Relaxed point defects in BeCdGe2As4 (I-4)

Each is one defect in a periodic cell, named by the atoms that it adds and removes. Nearby atoms may have rearranged, and its site needn't be the most stable one. Unless it was free, the lattice is the bulk crystal's, which may come from another functional.

One interstitial F atom (As24Be6Cd6FGe12, charge -1), loosely relaxed in r2SCAN:
49
Lattice="2.8302 -8.4907 -5.6013 2.8302 8.4907 -5.6013 8.4907 -2.8302 5.6013" pbc="T T T"
Cd 5.658 -2.88 -8.422
Ge 8.447 -0.018 -8.415
As 7.226 -4.258 -6.894
As 4.094 -1.452 -6.919
As 9.773 -1.422 -6.933
As 7.189 1.396 -6.897
As 4.087 4.217 -6.921
Ge 5.635 -5.643 -5.596
Be 2.844 -2.858 -5.586
Be 8.51 -2.823 -5.618
Ge 5.633 -0.024 -5.625
Be 8.477 2.812 -5.606
As 9.933 1.539 -4.367
As 7.031 4.097 -4.374
As 6.97 -7.153 -4.27
As 4.241 -4.101 -4.309
As 9.9 -4.097 -4.339
As 7.043 -1.594 -4.348
As 12.747 -1.571 -4.344
As 4.207 1.513 -4.338
As 4.227 7.172 -4.335
Cd 8.53 -0.062 -2.903
Ge 5.626 2.833 -2.864
Cd 2.825 -5.675 -2.825
Cd 8.48 -5.637 -2.757
Ge 5.628 -2.818 -2.768
Ge 11.326 -2.845 -2.83
Cd 8.473 5.609 -2.843
Cd 2.87 -0.056 -2.741
As 7.01 1.449 -1.48
As 10.09 -7.089 -1.287
As 6.915 -4.255 -1.279
As 10.044 -1.439 -1.319
As 1.306 1.416 -1.286
As 10.077 4.268 -1.314
As 4.46 -1.377 -1.201
Ge 2.824 -2.82 -0.08
Ge 8.504 2.832 -0.059
Ge 8.522 -8.498 -0.046
Ge 8.527 -2.896 -0.012
Be 0.034 0.002 -0.012
Be 11.317 -0.028 -0.015
Be 6.125 0.471 0.376
As 9.927 1.251 1.237
As 9.951 -4.417 1.29
As 7.158 -1.398 1.285
F 6.958 1.361 1.299
Ge 8.491 -5.671 2.782
Ge 8.53 -0.039 2.789

One interstitial F atom (As24Be6Cd6FGe12, charge +1), loosely relaxed in r2SCAN:
49
Lattice="2.8302 -8.4907 -5.6013 2.8302 8.4907 -5.6013 8.4907 -2.8302 5.6013" pbc="T T T"
Cd 5.69 -2.923 -8.356
Cd 5.628 2.821 -8.394
Ge 8.371 -0.04 -8.305
As 4.123 -1.476 -6.877
As 9.723 -1.433 -6.856
As 4.053 4.24 -6.902
As 7.268 -4.317 -6.834
As 7.15 1.424 -6.836
Be 2.848 -8.405 -5.557
Ge 5.656 -5.712 -5.569
Be 2.832 -2.855 -5.572
Be 8.493 -2.85 -5.563
Ge 5.617 -0.007 -5.593
Ge 11.285 0.004 -5.605
As 7.043 4.242 -4.429
As 4.237 -4.149 -4.31
As 9.892 -4.136 -4.293
As 6.994 -1.615 -4.328
As 12.685 -1.541 -4.301
As 4.233 1.557 -4.314
As 9.868 1.608 -4.314
As 4.156 7.214 -4.283
As 6.945 -7.278 -4.178
Cd 8.642 -0.26 -2.948
Ge 5.676 2.962 -2.944
Cd 8.477 -5.718 -2.809
Ge 5.616 -2.875 -2.766
Ge 11.339 -2.883 -2.771
Cd 2.816 0.015 -2.802
As 7.469 1.774 -1.783
As 10.034 -7.073 -1.266
As 6.941 -4.276 -1.301
As 4.322 -1.438 -1.302
As 1.278 1.423 -1.287
As 10.123 4.375 -1.31
As 10.078 -1.478 -1.239
F 6.005 1.107 -0.625
Ge 2.724 -2.767 -0.052
Be 5.62 -5.615 -0.004
Ge 8.471 -2.869 0.01
Be 11.311 0.007 0.01
Ge 8.645 2.981 0.029
Be 5.482 -0.137 0.17
As 9.913 -4.394 1.286
As 7.095 -1.296 1.29
As 9.894 1.261 1.282
Ge 8.484 -5.631 2.81
Cd 5.627 -2.799 2.795
Ge 8.469 0.003 2.821

One interstitial F atom (As24Be6Cd6FGe12, atomic moments summing to 0.6 μB), loosely relaxed in r2SCAN:
49
Lattice="2.8302 -8.4907 -5.6013 2.8302 8.4907 -5.6013 8.4907 -2.8302 5.6013" pbc="T T T"
Cd 5.616 2.82 -8.374
Cd 5.692 -2.936 -8.347
Ge 8.353 -0.038 -8.28
As 4.116 -1.478 -6.881
As 9.735 -1.431 -6.855
As 4.048 4.257 -6.901
As 7.268 -4.328 -6.827
As 7.132 1.419 -6.81
Ge 5.658 -5.713 -5.554
Be 8.501 -2.858 -5.575
Ge 5.598 -0.011 -5.572
Be 8.448 2.874 -5.566
Be 2.872 -8.402 -5.549
As 7.017 4.242 -4.41
As 4.218 -4.153 -4.309
As 9.894 -4.142 -4.302
As 6.978 -1.642 -4.338
As 12.7 -1.544 -4.304
As 4.229 1.57 -4.302
As 9.866 1.556 -4.307
As 4.154 7.212 -4.269
As 6.919 -7.297 -4.155
Cd 8.588 -0.3 -2.919
Ge 5.697 2.926 -2.895
Cd 8.465 -5.725 -2.824
Ge 5.597 -2.884 -2.765
Ge 11.334 -2.884 -2.785
Cd 2.805 0.013 -2.819
Ge 11.285 2.862 -2.789
As 7.669 1.917 -1.958
As 10.054 -7.084 -1.309
As 6.93 -4.285 -1.293
As 4.314 -1.432 -1.307
As 1.285 1.427 -1.283
As 10.148 4.401 -1.278
As 10.076 -1.484 -1.24
F 5.951 1.154 -0.549
Ge 8.479 -8.471 -0.015
Be 11.312 -5.697 0.012
Ge 8.468 -2.875 0.019
Ge 2.729 -2.766 -0.044
Be 11.314 0.009 0.006
Ge 8.633 2.971 -0.007
Be 5.482 -0.081 0.135
As 9.901 -4.416 1.283
As 7.087 -1.299 1.279
As 9.915 1.27 1.269
Cd 5.639 -2.807 2.8
Ge 8.493 -0.006 2.787
